Relaxed structures: GaAs/In0.0625Ga0.9375As on In0.0625Ga0.9375As(001)

Each layer is strained to the substrate's lattice, and an alloy is one quasirandom cell.

A superlattice of the two layers (As48Ga46In2), relaxed in r2SCAN:
96
Lattice="8.0299 0 0 0 8.0299 0 0 0 33.9166" pbc="T T T"
Ga 0 0 0.688
Ga 4.015 0 0.698
Ga 0 4.015 0.696
Ga 4.015 4.015 0.739
As 2.005 0 2.102
As 6.025 0 2.102
As 1.998 4.015 2.118
As 6.032 4.015 2.118
Ga 2.004 2.004 3.514
Ga 6.026 2.004 3.514
Ga 2.004 6.025 3.514
Ga 6.026 6.025 3.514
As 0 2.005 4.921
As 4.015 2.007 4.916
As 0 6.025 4.92
As 4.015 6.023 4.916
Ga 0 0 6.322
Ga 4.015 0 6.322
Ga 0 4.015 6.322
Ga 4.015 4.015 6.322
As 2.005 0 7.724
As 6.025 0 7.724
As 2.007 4.015 7.729
As 6.023 4.015 7.729
Ga 2.004 2.004 9.131
Ga 6.026 2.004 9.131
Ga 2.004 6.026 9.131
Ga 6.026 6.026 9.131
As 0 2.005 10.545
As 4.015 1.996 10.527
As 0 6.025 10.545
As 4.015 6.034 10.527
Ga 0 4.015 11.949
Ga 4.015 4.015 11.902
Ga 0 0 11.958
Ga 4.015 0 11.951
As 2.033 4.015 13.323
As 5.997 4.015 13.323
As 2.011 0 13.366
As 6.019 0 13.366
Ga 2.029 2.027 14.75
Ga 6.001 2.027 14.75
Ga 2.029 6.003 14.75
Ga 6.001 6.003 14.75
As 0 2.101 16.104
As 0 5.929 16.104
As 4.015 2.009 16.198
As 4.015 6.021 16.198
In 0 0 17.603
Ga 4.015 0 17.617
Ga 0 4.015 17.603
Ga 4.015 4.015 17.614
As 2.005 4.015 19.028
As 6.025 4.015 19.028
As 2.095 0 19.109
As 5.935 0 19.109
Ga 2.022 2.024 20.47
Ga 6.008 2.024 20.47
Ga 2.022 6.006 20.47
Ga 6.008 6.006 20.47
As 0 2.008 21.863
As 4.015 2.021 21.886
As 0 6.022 21.864
As 4.015 6.009 21.886
Ga 0 0 23.278
Ga 4.015 0 23.281
Ga 0 4.015 23.277
Ga 4.015 4.015 23.281
As 2.008 0 24.695
As 6.022 0 24.695
As 2.02 4.015 24.674
As 6.01 4.015 24.674
Ga 2.023 2.021 26.09
Ga 6.007 2.021 26.09
Ga 2.023 6.009 26.09
Ga 6.007 6.009 26.09
As 4.015 2.005 27.532
As 0 2.095 27.451
As 0 5.935 27.451
As 4.015 6.025 27.532
Ga 0 4.015 28.943
Ga 4.015 4.015 28.946
In 0 0 28.957
Ga 4.015 0 28.957
As 2.008 4.015 30.363
As 6.022 4.015 30.363
As 2.101 0 30.456
As 5.929 0 30.456
Ga 2.026 2.029 31.811
Ga 6.004 2.029 31.811
Ga 2.026 6.001 31.811
Ga 6.004 6.001 31.811
As 0 2.011 33.197
As 4.015 2.031 33.237
As 0 6.019 33.197
As 4.015 5.998 33.237
